Relaxed structures from a DFT study of these cases:
- bis(ethylbenzene)molybdenum adsorbed on bare TiN(100)
- the reaction Mo(PhEt)2 → C16H19Mo* + H* (by C-H scission, with the H going to the surface's N; Mo(PhEt)2 = bis(ethylbenzene)molybdenum) on bare TiN(100)
- the reaction Mo(PhEt)2 → C16H19Mo* + H* (by C-H scission, on the surface's metal atoms; Mo(PhEt)2 = bis(ethylbenzene)molybdenum) on bare TiN(100)
- the reaction Mo(PhEt)2 → Mo(PhEt)* + PhEt* (Mo(PhEt)2 = bis(ethylbenzene)molybdenum) on bare TiN(100)

They can include metastable forms and reference structures, such as a clean host or a free molecule. Learned potentials proposed many of the starting structures, and made any amorphous part.

A slab (C16H20MoN52Ti52, net moment 0.8 μB), relaxed in r2SCAN+rVV10 with the first 52 atoms held:
141
Lattice="10.77 0 0 0 10.77 0 0 0 30" pbc="T T F"
N 0 0 6
Ti 2.071 0.414 6
N 4.142 0.828 6
Ti 6.214 1.243 6
N 8.285 1.657 6
Ti 10.356 2.071 6
N 1.657 2.485 6
Ti 3.728 2.9 6
N 5.799 3.314 6
Ti 7.87 3.728 6
N 9.942 4.142 6
Ti 1.243 4.557 6
N 3.314 4.971 6
Ti 5.385 5.385 6
N 7.456 5.799 6
Ti 9.527 6.214 6
N 0.828 6.628 6
Ti 2.9 7.042 6
N 4.971 7.456 6
Ti 7.042 7.87 6
N 9.113 8.285 6
Ti 0.414 8.699 6
N 2.485 9.113 6
Ti 4.557 9.527 6
N 6.628 9.942 6
Ti 8.699 10.356 6
Ti 0 0 8.112
N 2.071 0.414 8.112
Ti 4.142 0.828 8.112
N 6.214 1.243 8.112
Ti 8.285 1.657 8.112
N 10.356 2.071 8.112
Ti 1.657 2.485 8.112
N 3.728 2.9 8.112
Ti 5.799 3.314 8.112
N 7.87 3.728 8.112
Ti 9.942 4.142 8.112
N 1.243 4.557 8.112
Ti 3.314 4.971 8.112
N 5.385 5.385 8.112
Ti 7.456 5.799 8.112
N 9.527 6.214 8.112
Ti 0.828 6.628 8.112
N 2.9 7.042 8.112
Ti 4.971 7.456 8.112
N 7.042 7.87 8.112
Ti 9.113 8.285 8.112
N 0.414 8.699 8.112
Ti 2.485 9.113 8.112
N 4.557 9.527 8.112
Ti 6.628 9.942 8.112
N 8.699 10.356 8.112
Ti 2.05 0.438 10.234
N 4.138 0.828 10.234
Ti 6.213 1.24 10.226
N 8.292 1.658 10.243
Ti 10.388 2.061 10.241
Ti 3.701 2.893 10.235
N 5.796 3.311 10.243
Ti 7.879 3.726 10.226
N 9.944 4.139 10.232
Ti 1.246 4.528 10.234
N 3.313 4.967 10.246
Ti 5.385 5.383 10.226
N 7.457 5.799 10.241
Ti 9.531 6.215 10.226
N 0.829 6.626 10.24
Ti 2.897 7.035 10.227
N 4.968 7.455 10.241
Ti 7.04 7.874 10.231
N 9.114 8.287 10.237
Ti 0.411 8.719 10.233
N 2.483 9.117 10.247
Ti 4.552 9.528 10.23
N 6.63 9.943 10.239
Ti 8.715 10.361 10.236
N 0 0.004 10.257
N 1.658 2.484 10.253
Ti 4.145 0.833 12.227
Ti 8.282 1.656 12.233
Ti 5.804 3.312 12.234
Ti 9.939 4.147 12.23
Ti 3.318 4.967 12.242
Ti 7.455 5.796 12.235
Ti 0.827 6.627 12.23
Ti 4.967 7.455 12.238
Ti 9.114 8.279 12.23
Ti 2.484 9.106 12.24
Ti 6.621 9.941 12.238
N 2.085 0.405 12.321
N 10.342 2.083 12.35
Ti 0.013 0.003 12.36
N 6.216 1.243 12.392
N 3.745 2.9 12.376
N 7.868 3.729 12.391
N 1.24 4.563 12.374
N 5.386 5.384 12.393
N 9.526 6.215 12.387
N 2.898 7.038 12.399
N 7.04 7.868 12.396
N 0.415 8.693 12.39
N 4.554 9.525 12.396
N 8.69 10.351 12.378
Ti 1.653 2.498 12.451
H 0.112 0.287 14.301
H 10.11 3.528 14.377
H 3.204 0.653 14.473
H 9.413 9.283 14.577
C 1.688 2.207 14.68
H 8.18 0.828 14.821
H 1.117 5.324 14.888
H 6.977 9.401 14.936
H 5.881 0.008 15.164
C 2.597 1.226 15.174
H 10.238 5.892 15.231
H 0.72 8.149 15.316
C 10.5 3.738 15.379
C 0.238 5.172 15.52
C 9.781 9.454 15.582
C 6.723 10.235 15.602
C 0.803 2.725 15.679
C 7.92 0.393 15.793
C 0.217 8.841 15.98
H 9.65 3.583 16.052
Mo 0.576 0.337 16.173
C 9.138 10.466 16.337
C 2.79 0.901 16.533
H 7.657 1.225 16.451
H 6.397 9.795 16.548
H 0.526 5.375 16.555
H 3.551 0.189 16.832
C 0.969 2.421 17.058
C 0.754 9.157 17.254
C 1.986 1.546 17.498
H 1.668 8.69 17.6
C 9.675 10.765 17.619
H 0.313 2.883 17.789
C 0.048 10.062 18.093
H 9.196 0.737 18.247
H 2.112 1.34 18.554
H 0.463 10.324 19.06

A slab (C16H20MoN52Ti52), relaxed in r2SCAN+rVV10 with the first 52 atoms held:
141
Lattice="10.77 0 0 0 10.77 0 0 0 30" pbc="T T F"
N 0 0 6
Ti 2.071 0.414 6
N 4.142 0.828 6
Ti 6.213 1.243 6
N 8.285 1.657 6
Ti 10.356 2.071 6
N 1.657 2.485 6
Ti 3.728 2.9 6
N 5.799 3.314 6
Ti 7.87 3.728 6
N 9.941 4.142 6
Ti 1.243 4.557 6
N 3.314 4.971 6
Ti 5.385 5.385 6
N 7.456 5.799 6
Ti 9.527 6.213 6
N 0.828 6.628 6
Ti 2.9 7.042 6
N 4.971 7.456 6
Ti 7.042 7.87 6
N 9.113 8.285 6
Ti 0.414 8.699 6
N 2.485 9.113 6
Ti 4.557 9.527 6
N 6.628 9.941 6
Ti 8.699 10.356 6
Ti 0 0 8.112
N 2.071 0.414 8.112
Ti 4.142 0.828 8.112
N 6.213 1.243 8.112
Ti 8.285 1.657 8.112
N 10.356 2.071 8.112
Ti 1.657 2.485 8.112
N 3.728 2.9 8.112
Ti 5.799 3.314 8.112
N 7.87 3.728 8.112
Ti 9.941 4.142 8.112
N 1.243 4.557 8.112
Ti 3.314 4.971 8.112
N 5.385 5.385 8.112
Ti 7.456 5.799 8.112
N 9.527 6.213 8.112
Ti 0.828 6.628 8.112
N 2.9 7.042 8.112
Ti 4.971 7.456 8.112
N 7.042 7.87 8.112
Ti 9.113 8.285 8.112
N 0.414 8.699 8.112
Ti 2.485 9.113 8.112
N 4.557 9.527 8.112
Ti 6.628 9.941 8.112
N 8.699 10.356 8.112
Ti 2.066 0.406 10.225
N 4.141 0.829 10.242
Ti 6.227 1.232 10.221
Ti 10.345 2.059 10.221
N 1.656 2.485 10.239
Ti 3.73 2.904 10.218
N 5.799 3.313 10.238
Ti 7.869 3.722 10.222
N 9.942 4.144 10.242
Ti 1.245 4.561 10.225
N 3.314 4.972 10.229
Ti 5.38 5.39 10.225
N 7.456 5.799 10.244
Ti 9.531 6.221 10.223
N 0.828 6.629 10.241
Ti 2.896 7.043 10.213
N 4.972 7.457 10.24
Ti 7.047 7.881 10.222
Ti 0.41 8.704 10.232
N 2.486 9.113 10.244
Ti 4.556 9.524 10.227
N 8.284 1.655 10.258
N 9.114 8.284 10.265
N 6.628 9.94 10.261
Ti 8.703 10.354 10.327
N 0 10.768 10.262
Ti 4.131 0.84 12.23
Ti 1.66 2.502 12.229
Ti 5.78 3.319 12.23
Ti 9.954 4.153 12.235
Ti 3.314 4.972 12.226
Ti 7.443 5.794 12.236
Ti 4.96 7.439 12.244
Ti 0.072 0.009 12.319
N 6.18 1.267 12.346
Ti 8.27 1.722 12.327
N 10.377 2.103 12.336
Ti 0.855 6.623 12.25
N 2.903 7.033 12.325
Ti 9.128 8.21 12.314
N 0.437 8.684 12.338
Ti 2.497 9.089 12.265
Ti 6.563 9.926 12.316
N 8.704 10.348 12.345
N 2.076 0.423 12.408
N 3.729 2.902 12.385
N 7.867 3.736 12.403
N 1.247 4.552 12.39
N 5.381 5.385 12.387
N 9.528 6.207 12.411
N 7.025 7.842 12.358
N 4.556 9.531 12.386
Mo 8.636 10.497 14.252
H 2.774 4.045 14.79
H 5.289 4.438 14.897
H 9.796 3.092 15.01
H 0.426 8.244 15.077
C 2.501 8.799 15.143
H 2.296 9.863 15.055
C 1.446 7.884 15.179
H 4.636 9.039 15.247
H 0.423 2.08 15.337
C 1.708 6.528 15.331
C 3.81 8.337 15.267
H 7.499 2.299 15.412
H 0.883 5.82 15.37
C 4.067 6.975 15.422
C 3.021 6.051 15.46
H 5.092 6.638 15.529
H 5.99 0.325 15.62
C 3.25 4.569 15.634
C 7.908 1.329 15.674
C 10.218 2.385 15.738
C 7.051 0.21 15.802
C 9.323 1.187 15.827
H 4.747 3.027 15.819
C 4.697 4.116 15.76
C 7.591 9.698 16.109
H 6.944 8.834 16.174
C 9.842 10.677 16.195
C 8.985 9.563 16.338
H 0.14 10.558 16.335
H 2.683 4.237 16.511
H 9.399 8.593 16.576
H 5.17 4.521 16.657
H 0.259 3.967 17
C 10.395 3.082 17.088
H 9.43 3.397 17.488
H 0.081 2.408 17.817

A slab (C16H20MoN52Ti52), relaxed in r2SCAN+rVV10 with the first 52 atoms held:
141
Lattice="10.77 0 0 0 10.77 0 0 0 30" pbc="T T F"
N 0 0 6
Ti 2.071 0.414 6
N 4.142 0.828 6
Ti 6.214 1.243 6
N 8.285 1.657 6
Ti 10.356 2.071 6
N 1.657 2.485 6
Ti 3.728 2.9 6
N 5.799 3.314 6
Ti 7.87 3.728 6
N 9.942 4.142 6
Ti 1.243 4.557 6
N 3.314 4.971 6
Ti 5.385 5.385 6
N 7.456 5.799 6
Ti 9.527 6.214 6
N 0.828 6.628 6
Ti 2.9 7.042 6
N 4.971 7.456 6
Ti 7.042 7.87 6
N 9.113 8.285 6
Ti 0.414 8.699 6
N 2.485 9.113 6
Ti 4.557 9.527 6
N 6.628 9.942 6
Ti 8.699 10.356 6
Ti 0 0 8.112
N 2.071 0.414 8.112
Ti 4.142 0.828 8.112
N 6.214 1.243 8.112
Ti 8.285 1.657 8.112
N 10.356 2.071 8.112
Ti 1.657 2.485 8.112
N 3.728 2.9 8.112
Ti 5.799 3.314 8.112
N 7.87 3.728 8.112
Ti 9.942 4.142 8.112
N 1.243 4.557 8.112
Ti 3.314 4.971 8.112
N 5.385 5.385 8.112
Ti 7.456 5.799 8.112
N 9.527 6.214 8.112
Ti 0.828 6.628 8.112
N 2.9 7.042 8.112
Ti 4.971 7.456 8.112
N 7.042 7.87 8.112
Ti 9.113 8.285 8.112
N 0.414 8.699 8.112
Ti 2.485 9.113 8.112
N 4.557 9.527 8.112
Ti 6.628 9.942 8.112
N 8.699 10.356 8.112
Ti 2.066 0.408 10.222
N 4.141 0.829 10.242
Ti 6.226 1.231 10.219
Ti 10.347 2.059 10.221
N 1.656 2.486 10.24
Ti 3.728 2.904 10.22
N 5.798 3.313 10.238
Ti 7.871 3.723 10.22
N 9.943 4.144 10.24
Ti 1.245 4.562 10.229
N 3.313 4.971 10.235
Ti 5.378 5.389 10.223
N 7.457 5.8 10.242
Ti 9.535 6.22 10.227
N 0.828 6.629 10.24
Ti 2.893 7.04 10.213
N 4.972 7.457 10.235
Ti 7.052 7.882 10.22
Ti 0.408 8.703 10.233
N 2.486 9.112 10.243
Ti 4.558 9.525 10.227
N 8.285 1.655 10.257
N 9.115 8.285 10.266
N 6.63 9.941 10.263
Ti 8.703 10.355 10.331
N 0 10.769 10.261
Ti 4.133 0.839 12.233
Ti 1.665 2.502 12.229
Ti 5.78 3.318 12.227
Ti 9.952 4.15 12.235
Ti 3.314 4.978 12.24
Ti 7.443 5.794 12.234
Ti 4.967 7.443 12.228
Ti 0.073 0.013 12.323
N 6.181 1.265 12.345
Ti 8.268 1.719 12.322
N 10.378 2.105 12.332
Ti 0.856 6.623 12.262
N 2.906 7.036 12.322
Ti 9.13 8.213 12.313
N 0.437 8.686 12.333
Ti 2.499 9.089 12.256
Ti 6.565 9.929 12.319
N 2.078 0.419 12.41
N 3.73 2.901 12.394
N 7.863 3.736 12.394
N 1.245 4.548 12.379
N 5.381 5.387 12.382
N 9.525 6.207 12.41
N 7.026 7.843 12.356
N 4.557 9.526 12.4
N 8.705 10.35 12.352
Mo 8.692 10.522 14.261
H 5.819 7.927 14.837
H 8.957 3.374 14.863
H 6.014 5.389 14.914
H 0.014 7.084 15.036
H 1.184 9.255 15.044
H 10.607 2.791 15.092
C 1.097 7.108 15.123
C 1.763 8.341 15.145
H 1.332 4.977 15.252
C 1.834 5.938 15.258
C 3.139 8.385 15.304
H 3.649 9.344 15.335
H 7.008 1.975 15.44
C 3.223 5.988 15.414
C 3.894 7.209 15.445
H 3.777 5.063 15.538
C 9.614 2.832 15.559
C 7.688 1.171 15.697
C 9.097 1.434 15.733
C 5.383 7.328 15.653
C 6.159 6.027 15.791
H 7.228 6.234 15.882
H 6.12 10.457 15.913
C 7.184 10.646 15.974
C 9.977 0.368 16.066
H 0.275 0.553 16.086
C 8.08 9.584 16.255
C 9.48 9.834 16.305
H 7.709 8.584 16.421
H 5.54 7.946 16.546
H 10.163 9.024 16.519
H 10.034 4.62 16.732
H 5.853 5.463 16.675
C 9.683 3.595 16.883
H 8.698 3.641 17.352
H 10.361 3.103 17.583

A slab (C16H20MoN52Ti52), relaxed in r2SCAN+rVV10 with the first 52 atoms held:
141
Lattice="10.77 0 0 0 10.77 0 0 0 30" pbc="T T F"
N 0 0 6
Ti 2.071 0.414 6
N 4.142 0.828 6
Ti 6.213 1.243 6
N 8.285 1.657 6
Ti 10.356 2.071 6
N 1.657 2.485 6
Ti 3.728 2.9 6
N 5.799 3.314 6
Ti 7.87 3.728 6
N 9.941 4.142 6
Ti 1.243 4.557 6
N 3.314 4.971 6
Ti 5.385 5.385 6
N 7.456 5.799 6
Ti 9.527 6.213 6
N 0.828 6.628 6
Ti 2.9 7.042 6
N 4.971 7.456 6
Ti 7.042 7.87 6
N 9.113 8.285 6
Ti 0.414 8.699 6
N 2.485 9.113 6
Ti 4.557 9.527 6
N 6.628 9.941 6
Ti 8.699 10.356 6
Ti 0 0 8.112
N 2.071 0.414 8.112
Ti 4.142 0.828 8.112
N 6.213 1.243 8.112
Ti 8.285 1.657 8.112
N 10.356 2.071 8.112
Ti 1.657 2.485 8.112
N 3.728 2.9 8.112
Ti 5.799 3.314 8.112
N 7.87 3.728 8.112
Ti 9.941 4.142 8.112
N 1.243 4.557 8.112
Ti 3.314 4.971 8.112
N 5.385 5.385 8.112
Ti 7.456 5.799 8.112
N 9.527 6.213 8.112
Ti 0.828 6.628 8.112
N 2.9 7.042 8.112
Ti 4.971 7.456 8.112
N 7.042 7.87 8.112
Ti 9.113 8.285 8.112
N 0.414 8.699 8.112
Ti 2.485 9.113 8.112
N 4.557 9.527 8.112
Ti 6.628 9.941 8.112
N 8.699 10.356 8.112
Ti 2.05 0.391 10.236
N 4.136 0.826 10.241
Ti 6.214 1.246 10.221
N 8.284 1.658 10.24
Ti 10.355 2.066 10.225
N 1.656 2.481 10.233
Ti 3.728 2.897 10.216
N 5.801 3.316 10.237
Ti 7.881 3.743 10.231
N 9.938 4.142 10.244
Ti 1.224 4.565 10.215
N 3.314 4.97 10.236
Ti 5.394 5.386 10.224
N 7.459 5.802 10.247
Ti 9.533 6.233 10.222
Ti 2.886 7.046 10.231
N 4.971 7.454 10.246
Ti 7.05 7.866 10.223
Ti 4.551 9.525 10.219
N 6.629 9.943 10.242
Ti 8.726 10.346 10.232
N 0.83 6.628 10.268
N 9.111 8.287 10.259
Ti 0.409 8.69 10.308
N 2.485 9.106 10.27
N 0.001 10.765 10.266
Ti 4.141 0.839 12.233
Ti 8.273 1.668 12.223
Ti 1.666 2.499 12.219
Ti 5.797 3.315 12.231
Ti 3.331 4.969 12.223
Ti 4.979 7.443 12.239
Ti 6.609 9.954 12.23
N 10.352 2.099 12.34
Ti 9.93 4.158 12.301
N 1.268 4.547 12.312
Ti 7.464 5.788 12.268
N 9.513 6.187 12.275
N 0.418 8.67 12.295
Ti 2.533 9.098 12.318
N 8.658 10.387 12.335
Ti 0.017 0.011 12.401
N 2.084 0.43 12.378
N 6.209 1.244 12.387
N 3.732 2.897 12.381
N 7.858 3.72 12.369
N 5.387 5.382 12.398
Ti 0.824 6.557 12.374
N 2.924 7.023 12.372
N 7.034 7.876 12.395
Ti 9.073 8.295 12.377
N 4.557 9.525 12.404
H 0.023 0.875 14.216
Mo 0.127 8.628 14.249
H 1.149 3.057 14.691
H 2.317 4.388 14.777
C 9.728 4.549 14.834
C 0.038 10.719 14.843
H 9.541 3.476 14.873
C 0.262 4.998 14.926
H 8.638 10.439 14.868
H 7.611 5.081 15.004
C 8.631 5.454 15.058
C 0.555 6.417 15.109
C 1.37 4.015 15.187
H 2.165 0.073 15.288
C 9.552 10.261 15.422
H 1.55 6.577 15.523
C 8.892 6.698 15.573
C 10.226 7.185 15.739
C 1.195 10.568 15.694
H 8.075 7.313 15.939
H 10.431 7.76 16.646
H 3.088 8.267 16.564
C 1.537 3.746 16.685
C 9.465 10.034 16.818
H 2.361 3.052 16.859
C 1.103 10.157 17.01
H 0.628 3.306 17.099
H 1.745 4.671 17.225
H 8.488 9.868 17.26
H 3.143 10.57 17.5
C 2.829 8.44 17.611
C 10.59 9.962 17.602
C 2.348 9.882 17.803
H 2.043 7.731 17.883
H 3.707 8.227 18.225
H 10.519 9.749 18.662
H 2.153 10.064 18.864
